Relaxed structures from a DFT study of cyclo[CH(O)CHCHCHCH] adsorbed on Ru(10-15)

They can include metastable forms and reference structures, such as a clean host or a free molecule. Learned potentials proposed many of the starting structures, and made any amorphous part.

A slab (C5H5ORu80), relaxed in rev-vdW-DF2 with the first 40 atoms held:
91
Lattice="12.5651 0 0 -1.1695 10.7792 0 0 0 22.5" pbc="T T F"
Ru 6.883 0.747 6
Ru 6.591 3.442 6
Ru 6.299 6.136 6
Ru 6.006 8.831 6
Ru 0.308 0.034 6.134
Ru 0.016 2.728 6.134
Ru -0.276 5.423 6.134
Ru -0.569 8.118 6.134
Ru 4.544 1.856 6.804
Ru 4.252 4.551 6.804
Ru 3.96 7.246 6.804
Ru 3.667 9.941 6.804
Ru 10.535 1.143 6.937
Ru 10.242 3.838 6.937
Ru 9.95 6.533 6.937
Ru 9.657 9.227 6.937
Ru 2.498 0.271 7.607
Ru 2.205 2.966 7.607
Ru 1.913 5.661 7.607
Ru 1.621 8.355 7.607
Ru 8.196 2.252 7.741
Ru 7.903 4.947 7.741
Ru 7.611 7.642 7.741
Ru 7.318 10.337 7.741
Ru 0.159 1.381 8.411
Ru -0.134 4.075 8.411
Ru -0.426 6.77 8.411
Ru -0.718 9.465 8.411
Ru 6.149 0.667 8.544
Ru 5.857 3.362 8.544
Ru 5.564 6.057 8.544
Ru 5.272 8.752 8.544
Ru 10.385 2.49 9.214
Ru 10.092 5.185 9.214
Ru 9.8 7.88 9.214
Ru 9.508 10.574 9.214
Ru 3.81 1.777 9.348
Ru 3.518 4.471 9.348
Ru 3.225 7.166 9.348
Ru 2.933 9.861 9.348
Ru 8.33 0.903 9.99
Ru 8.07 3.599 10.018
Ru 7.763 6.296 10.007
Ru 7.485 8.995 10.016
Ru 1.768 0.19 10.114
Ru 1.476 2.888 10.114
Ru 1.182 5.58 10.116
Ru 0.892 8.277 10.116
Ru 5.992 2.01 10.801
Ru 5.706 4.717 10.791
Ru 5.416 7.399 10.792
Ru 5.116 10.102 10.802
Ru 12.012 1.304 10.938
Ru 11.675 3.993 10.937
Ru 11.381 6.688 10.931
Ru 11.089 9.384 10.937
Ru 3.924 0.42 11.639
Ru 3.64 3.129 11.643
Ru 3.337 5.817 11.638
Ru 3.047 8.506 11.645
Ru 9.333 5.106 11.738
Ru 9.041 7.794 11.739
Ru 9.632 2.425 11.771
Ru 8.76 10.474 11.773
Ru 1.649 1.544 12.314
Ru 1.304 4.239 12.325
Ru 0.986 6.923 12.322
Ru 0.719 9.611 12.326
Ru 7.488 0.815 12.519
Ru 7.23 3.549 12.466
Ru 6.963 6.21 12.475
Ru 6.653 8.867 12.467
Ru 11.929 2.66 13.118
Ru 11.593 5.37 13.083
Ru 11.302 8.02 13.082
Ru 11.054 10.741 13.118
Ru 5.295 1.947 13.231
Ru 5.013 4.638 13.232
Ru 4.72 7.327 13.232
Ru 4.421 10.013 13.233
O 9.36 1.015 13.397
C 9.997 1.085 14.746
C 10.781 2.378 14.91
C 9.873 10.771 14.91
H 10.266 3.281 15.245
H 9.566 9.779 15.247
C 12.291 0.6 15.263
C 12.132 2.055 15.263
H 9.144 0.992 15.442
H 0.551 0.096 15.766
H 0.263 2.726 15.766

A slab (C5H5ORu80), relaxed in rev-vdW-DF2 with the first 40 atoms held:
91
Lattice="12.5651 0 0 -1.1695 10.7792 0 0 0 22.5" pbc="T T F"
Ru 6.883 0.747 6
Ru 6.591 3.442 6
Ru 6.299 6.136 6
Ru 6.006 8.831 6
Ru 0.308 0.034 6.134
Ru 0.016 2.728 6.134
Ru -0.276 5.423 6.134
Ru -0.569 8.118 6.134
Ru 4.544 1.856 6.804
Ru 4.252 4.551 6.804
Ru 3.96 7.246 6.804
Ru 3.667 9.941 6.804
Ru 10.535 1.143 6.937
Ru 10.242 3.838 6.937
Ru 9.95 6.533 6.937
Ru 9.657 9.227 6.937
Ru 2.498 0.271 7.607
Ru 2.205 2.966 7.607
Ru 1.913 5.661 7.607
Ru 1.621 8.355 7.607
Ru 8.196 2.252 7.741
Ru 7.903 4.947 7.741
Ru 7.611 7.642 7.741
Ru 7.318 10.337 7.741
Ru 0.159 1.381 8.411
Ru -0.134 4.075 8.411
Ru -0.426 6.77 8.411
Ru -0.718 9.465 8.411
Ru 6.149 0.667 8.544
Ru 5.857 3.362 8.544
Ru 5.564 6.057 8.544
Ru 5.272 8.752 8.544
Ru 10.385 2.49 9.214
Ru 10.092 5.185 9.214
Ru 9.8 7.88 9.214
Ru 9.508 10.574 9.214
Ru 3.81 1.777 9.348
Ru 3.518 4.471 9.348
Ru 3.225 7.166 9.348
Ru 2.933 9.861 9.348
Ru 8.348 0.905 10.006
Ru 8.052 3.596 10.005
Ru 7.762 6.295 9.993
Ru 7.471 8.985 10.004
Ru 1.768 0.191 10.108
Ru 1.472 2.88 10.109
Ru 1.178 5.58 10.111
Ru 0.89 8.277 10.106
Ru 6.009 2.019 10.792
Ru 5.695 4.705 10.8
Ru 5.419 7.413 10.81
Ru 5.133 10.095 10.796
Ru 11.97 1.301 10.932
Ru 11.678 3.996 10.935
Ru 11.382 6.687 10.935
Ru 11.094 9.382 10.932
Ru 3.62 3.125 11.641
Ru 3.324 5.823 11.599
Ru 3.051 8.514 11.644
Ru 3.927 0.417 11.665
Ru 9.637 2.398 11.736
Ru 9.357 5.106 11.7
Ru 9.043 7.802 11.738
Ru 8.751 10.491 11.742
Ru 1.577 1.529 12.323
Ru 1.296 4.227 12.313
Ru 0.993 6.928 12.315
Ru 0.706 9.625 12.318
Ru 7.558 0.807 12.463
Ru 7.265 3.505 12.51
Ru 6.987 6.22 12.53
Ru 6.679 8.919 12.47
Ru 11.887 2.655 13.08
Ru 11.632 5.351 13.085
Ru 11.301 8.044 13.077
Ru 11.012 10.736 13.079
Ru 5.277 1.903 13.216
Ru 4.449 10 13.22
Ru 4.953 4.514 13.296
Ru 4.706 7.409 13.271
H 9.248 5.202 14.348
C 8.159 5.096 14.414
C 7.511 3.819 14.647
C 7.278 6.195 14.693
O 4.775 6.038 14.758
H 8.083 2.976 15.043
H 7.687 7.153 15.022
C 6.125 4.123 15.082
C 6.037 5.628 15.376
H 5.634 3.45 15.796
H 5.979 5.907 16.447

A slab (C5H5ORu80), relaxed in rev-vdW-DF2 with the first 40 atoms held:
91
Lattice="12.5651 0 0 -1.1695 10.7792 0 0 0 22.5" pbc="T T F"
Ru 6.883 0.747 6
Ru 6.591 3.442 6
Ru 6.299 6.136 6
Ru 6.006 8.831 6
Ru 0.308 0.034 6.134
Ru 0.016 2.728 6.134
Ru -0.276 5.423 6.134
Ru -0.569 8.118 6.134
Ru 4.544 1.856 6.804
Ru 4.252 4.551 6.804
Ru 3.96 7.246 6.804
Ru 3.667 9.941 6.804
Ru 10.535 1.143 6.937
Ru 10.242 3.838 6.937
Ru 9.95 6.533 6.937
Ru 9.657 9.227 6.937
Ru 2.498 0.271 7.607
Ru 2.205 2.966 7.607
Ru 1.913 5.661 7.607
Ru 1.621 8.355 7.607
Ru 8.196 2.252 7.741
Ru 7.903 4.947 7.741
Ru 7.611 7.642 7.741
Ru 7.318 10.337 7.741
Ru 0.159 1.381 8.411
Ru -0.134 4.075 8.411
Ru -0.426 6.77 8.411
Ru -0.718 9.465 8.411
Ru 6.149 0.667 8.544
Ru 5.857 3.362 8.544
Ru 5.564 6.057 8.544
Ru 5.272 8.752 8.544
Ru 10.385 2.49 9.214
Ru 10.092 5.185 9.214
Ru 9.8 7.88 9.214
Ru 9.508 10.574 9.214
Ru 3.81 1.777 9.348
Ru 3.518 4.471 9.348
Ru 3.225 7.166 9.348
Ru 2.933 9.861 9.348
Ru 8.363 0.911 10.012
Ru 8.048 3.596 10
Ru 7.751 6.301 10.002
Ru 7.468 8.992 10.009
Ru 1.768 0.194 10.115
Ru 1.474 2.884 10.118
Ru 1.179 5.584 10.117
Ru 0.892 8.271 10.119
Ru 6 2.025 10.796
Ru 5.699 4.715 10.798
Ru 5.42 7.41 10.793
Ru 5.129 10.099 10.808
Ru 11.968 1.292 10.938
Ru 11.696 3.992 10.936
Ru 11.389 6.683 10.942
Ru 11.088 9.382 10.936
Ru 3.926 0.423 11.647
Ru 3.633 3.121 11.64
Ru 3.042 8.511 11.641
Ru 9.342 5.122 11.687
Ru 3.344 5.814 11.654
Ru 9.044 7.802 11.731
Ru 8.755 10.475 11.738
Ru 9.609 2.414 11.814
Ru 1.585 1.532 12.332
Ru 1.324 4.24 12.316
Ru 1.007 6.936 12.328
Ru 0.698 9.611 12.322
Ru 7.535 0.798 12.467
Ru 7.283 3.525 12.495
Ru 6.957 6.222 12.466
Ru 6.672 8.896 12.477
Ru 11.945 2.64 13.117
Ru 11.5 5.295 13.128
Ru 11.306 8.056 13.089
Ru 11.014 10.711 13.084
Ru 5.284 1.929 13.232
Ru 5.024 4.628 13.231
Ru 4.728 7.327 13.23
Ru 4.423 10.019 13.237
O 8.82 2.787 13.753
C 10.107 4.786 14.737
C 9.615 3.33 14.817
H 9.389 5.584 14.941
C 10.908 2.537 14.996
C 11.457 4.821 15.244
C 11.955 3.451 15.311
H 10.864 1.52 15.394
H 8.97 3.24 15.718
H 0.339 3.184 15.774
H 11.912 5.64 15.802

A slab (C5H5ORu80), relaxed in rev-vdW-DF2 with the first 40 atoms held:
91
Lattice="12.5651 0 0 -1.1695 10.7792 0 0 0 22.5" pbc="T T F"
Ru 6.883 0.747 6
Ru 6.591 3.442 6
Ru 6.299 6.136 6
Ru 6.006 8.831 6
Ru 0.308 0.034 6.134
Ru 0.016 2.728 6.134
Ru -0.276 5.423 6.134
Ru -0.569 8.118 6.134
Ru 4.544 1.856 6.804
Ru 4.252 4.551 6.804
Ru 3.96 7.246 6.804
Ru 3.667 9.941 6.804
Ru 10.535 1.143 6.937
Ru 10.242 3.838 6.937
Ru 9.95 6.533 6.937
Ru 9.657 9.227 6.937
Ru 2.498 0.271 7.607
Ru 2.205 2.966 7.607
Ru 1.913 5.661 7.607
Ru 1.621 8.355 7.607
Ru 8.196 2.252 7.741
Ru 7.903 4.947 7.741
Ru 7.611 7.642 7.741
Ru 7.318 10.337 7.741
Ru 0.159 1.381 8.411
Ru -0.134 4.075 8.411
Ru -0.426 6.77 8.411
Ru -0.718 9.465 8.411
Ru 6.149 0.667 8.544
Ru 5.857 3.362 8.544
Ru 5.564 6.057 8.544
Ru 5.272 8.752 8.544
Ru 10.385 2.49 9.214
Ru 10.092 5.185 9.214
Ru 9.8 7.88 9.214
Ru 9.508 10.574 9.214
Ru 3.81 1.777 9.348
Ru 3.518 4.471 9.348
Ru 3.225 7.166 9.348
Ru 2.933 9.861 9.348
Ru 8.341 0.903 10.005
Ru 8.055 3.599 10.016
Ru 7.769 6.298 10.027
Ru 7.482 8.988 10.025
Ru 1.771 0.185 10.112
Ru 1.477 2.882 10.108
Ru 1.179 5.582 10.111
Ru 0.886 8.274 10.11
Ru 6.002 2.017 10.799
Ru 5.686 4.703 10.782
Ru 5.41 7.42 10.79
Ru 5.125 10.102 10.799
Ru 11.97 1.29 10.93
Ru 11.68 3.984 10.931
Ru 11.401 6.681 10.919
Ru 11.1 9.387 10.938
Ru 3.935 0.44 11.637
Ru 3.631 3.109 11.635
Ru 3.329 5.814 11.64
Ru 9.647 2.386 11.712
Ru 3.038 8.509 11.651
Ru 8.748 10.509 11.734
Ru 9.329 5.082 11.804
Ru 8.998 7.806 11.808
Ru 1.575 1.534 12.319
Ru 1.3 4.223 12.325
Ru 0.98 6.929 12.341
Ru 0.714 9.607 12.331
Ru 7.542 0.818 12.472
Ru 7.28 3.55 12.535
Ru 6.914 6.237 12.476
Ru 6.643 8.945 12.473
Ru 11.929 2.627 13.08
Ru 11.642 5.317 13.079
Ru 11.321 8.032 13.075
Ru 11.033 10.76 13.086
Ru 5.292 1.915 13.232
Ru 4.942 4.611 13.233
Ru 4.67 7.359 13.231
Ru 4.418 10.035 13.227
O 9.458 7.684 13.889
C 9.573 5.172 14.015
C 8.513 4.143 14.295
C 7.53 6.302 14.535
H 10.524 4.827 14.585
C 7.301 4.862 14.605
C 9.041 6.507 14.577
H 8.763 3.185 14.755
H 6.494 4.414 15.203
H 6.917 6.947 15.173
H 9.386 6.64 15.627

A slab (C5H5ORu80), relaxed in rev-vdW-DF2 with the first 40 atoms held:
91
Lattice="12.5651 0 0 -1.1695 10.7792 0 0 0 22.5" pbc="T T F"
Ru 6.883 0.747 6
Ru 6.591 3.442 6
Ru 6.299 6.136 6
Ru 6.006 8.831 6
Ru 0.308 0.034 6.134
Ru 0.016 2.728 6.134
Ru -0.276 5.423 6.134
Ru -0.569 8.118 6.134
Ru 4.544 1.856 6.804
Ru 4.252 4.551 6.804
Ru 3.96 7.246 6.804
Ru 3.667 9.941 6.804
Ru 10.535 1.143 6.937
Ru 10.242 3.838 6.937
Ru 9.95 6.533 6.937
Ru 9.657 9.227 6.937
Ru 2.498 0.271 7.607
Ru 2.205 2.966 7.607
Ru 1.913 5.661 7.607
Ru 1.621 8.355 7.607
Ru 8.196 2.252 7.741
Ru 7.903 4.947 7.741
Ru 7.611 7.642 7.741
Ru 7.318 10.337 7.741
Ru 0.159 1.381 8.411
Ru -0.134 4.075 8.411
Ru -0.426 6.77 8.411
Ru -0.718 9.465 8.411
Ru 6.149 0.667 8.544
Ru 5.857 3.362 8.544
Ru 5.564 6.057 8.544
Ru 5.272 8.752 8.544
Ru 10.385 2.49 9.214
Ru 10.092 5.185 9.214
Ru 9.8 7.88 9.214
Ru 9.508 10.574 9.214
Ru 3.81 1.777 9.348
Ru 3.518 4.471 9.348
Ru 3.225 7.166 9.348
Ru 2.933 9.861 9.348
Ru 8.345 0.901 10.004
Ru 8.052 3.6 10.002
Ru 7.759 6.299 10.006
Ru 7.473 8.991 10.009
Ru 1.77 0.192 10.122
Ru 1.477 2.887 10.121
Ru 1.185 5.58 10.121
Ru 0.892 8.275 10.121
Ru 6.001 2.014 10.794
Ru 5.709 4.71 10.795
Ru 5.416 7.406 10.793
Ru 5.126 10.1 10.794
Ru 11.965 1.297 10.939
Ru 11.692 3.996 10.928
Ru 11.379 6.688 10.941
Ru 11.087 9.383 10.94
Ru 3.928 0.425 11.643
Ru 3.645 3.118 11.629
Ru 3.351 5.819 11.63
Ru 3.049 8.511 11.642
Ru 9.61 2.412 11.717
Ru 9.317 5.094 11.718
Ru 9.042 7.794 11.745
Ru 8.746 10.496 11.746
Ru 1.598 1.51 12.32
Ru 1.008 6.951 12.32
Ru 0.695 9.617 12.321
Ru 1.306 4.231 12.366
Ru 7.546 0.818 12.472
Ru 7.252 3.515 12.472
Ru 6.959 6.21 12.473
Ru 6.669 8.904 12.471
Ru 11.857 2.664 13.116
Ru 11.571 5.33 13.119
Ru 11.301 8.065 13.085
Ru 11.012 10.716 13.084
Ru 5.319 1.94 13.229
Ru 5.024 4.636 13.236
Ru 4.732 7.33 13.227
Ru 4.444 10.024 13.23
O 1.862 4.284 14.285
C 0.008 2.881 15.15
C 11.184 3.201 15.166
C 0.835 4.175 15.247
C 11.028 4.659 15.168
C -0.246 5.265 15.154
H 10.371 2.521 15.426
H 10.089 5.15 15.427
H 0.419 1.955 15.559
H -0.04 6.255 15.566
H 1.334 4.227 16.241
